Relaxed structures: ZnSe/Hg0.125Zn0.25Mg0.625S on GaAs(001)

Each layer is strained to the substrate's lattice, and an alloy is one quasirandom cell.

Bulk Hg0.125Zn0.25Mg0.625S, strained in its (001) plane (2 Hg, 10 Mg, 16 S and 4 Zn atoms), relaxed in r2SCAN+rVV10:
32
Lattice="7.9917 0 0 0 7.9917 0 0 0 11.1002" pbc="T T T"
Zn 3.984 0.041 0.674
Hg 7.966 0.033 0.708
Mg 0.002 3.94 0.703
Mg 3.995 3.947 0.697
S 2.118 0.133 2.085
S 5.848 0.071 2.124
S 2.001 3.864 2.078
S 5.994 3.942 2.107
Zn 5.972 2.018 3.445
Zn 2.017 2.007 3.484
Hg 2.029 5.995 3.469
Mg 5.993 5.995 3.462
S 7.987 1.993 4.731
S 4 2.008 4.768
S 7.931 5.998 4.929
S 4.089 5.994 4.961
Mg 0.002 0.055 6.238
Mg 3.996 0.056 6.244
Mg 0.004 3.943 6.243
Mg 3.995 3.945 6.246
S 5.995 0.014 7.633
S 5.985 3.983 7.638
S 2.001 0.058 7.658
S 2.014 3.933 7.668
Zn 2.037 1.983 9
Mg 5.991 1.993 9.022
Mg 2.001 5.998 9.028
Mg 5.944 5.999 9.024
S 0.077 2.066 10.274
S 3.952 1.94 10.385
S 7.972 5.908 10.377
S 3.977 6.048 10.497

A superlattice of the two layers (4 Hg, 13 Mg, 24 S, 24 Se and 31 Zn atoms), relaxed in r2SCAN:
96
Lattice="7.9917 0 0 0 7.9917 0 0 0 33.5932" pbc="T T T"
Zn 4.01 0.03 0.683
Zn 7.971 0.029 0.668
Zn 4.007 3.959 0.697
Zn 7.972 3.956 0.654
Se 1.991 0.009 2.068
Se 5.997 0.016 2.108
Se 1.984 3.975 2.069
Se 6.003 3.962 2.106
Zn 1.999 1.991 3.501
Zn 6.005 1.989 3.537
Zn 1.997 5.988 3.468
Zn 6.001 5.985 3.485
Se 0.016 1.992 4.931
Se 3.993 1.992 4.923
Se 0.009 5.988 4.901
Se 3.995 5.988 4.895
Zn 0.014 4 6.326
Zn 4.002 3.999 6.325
Zn 0.016 7.976 6.327
Zn 4.003 7.977 6.326
Se 2.007 3.995 7.743
Se 6.004 3.994 7.736
Se 2.007 7.988 7.745
Se 6.006 7.989 7.737
Zn 6.008 5.991 9.148
Zn 2.002 1.997 9.159
Zn 6.009 1.997 9.155
Zn 2.002 5.991 9.153
Se 0.008 2.006 10.585
Se 4.005 1.998 10.565
Se 0.008 5.991 10.57
Se 4.005 5.998 10.551
Zn 0.008 4.008 12.007
Zn 4 4.007 11.963
Zn 0.01 7.987 11.983
Zn 4.003 7.987 11.972
Se 2.028 4.019 13.405
Se 5.975 4.022 13.397
Se 2.012 7.986 13.393
Se 5.995 7.984 13.387
Zn 2.034 1.996 14.788
Zn 5.966 1.997 14.773
Zn 2.033 6.016 14.842
Zn 5.964 6.016 14.837
Se 7.987 2.086 16.117
Se 4.01 1.965 16.237
Se 0 5.914 16.198
Se 4.001 6.06 16.32
Hg 7.95 0.038 17.758
Zn 4.012 0.059 17.771
Mg 4.015 3.972 17.793
Mg 7.969 3.955 17.817
S 2.116 0.137 19.147
S 2 3.863 19.146
S 5.857 0.075 19.23
S 5.987 3.96 19.225
Hg 2.017 6.003 20.543
Zn 2.014 2.001 20.557
Zn 5.968 2.019 20.554
Mg 5.978 6.011 20.565
S 0 1.991 21.825
S 3.987 2.011 21.863
S 4.069 5.996 22.049
S 7.925 5.993 22.015
Mg 0.006 0.046 23.321
Mg 3.987 0.054 23.33
Mg 0.006 3.943 23.331
Mg 3.987 3.954 23.337
S 5.993 0.007 24.706
S 1.997 0.055 24.744
S 5.982 3.982 24.717
S 2.008 3.939 24.755
Zn 2.023 1.985 26.087
Mg 5.971 1.984 26.091
Mg 2.014 6.002 26.115
Mg 5.964 6 26.104
S 0.054 2.072 27.348
S 3.943 1.945 27.458
S 7.982 5.901 27.457
S 3.99 6.045 27.568
Zn 3.974 0.041 28.843
Hg 7.955 0.035 28.877
Mg 7.989 3.939 28.891
Mg 3.987 3.952 28.872
S 2.111 0.129 30.254
S 5.835 0.074 30.293
S 1.998 3.84 30.252
S 5.983 3.931 30.277
Zn 5.964 2.012 31.631
Hg 2.017 5.982 31.626
Mg 5.967 5.992 31.597
Zn 2.018 1.989 31.673
S 7.978 1.981 32.913
S 4 2.002 32.965
S 4.079 5.984 33.109
S 7.905 5.995 33.059
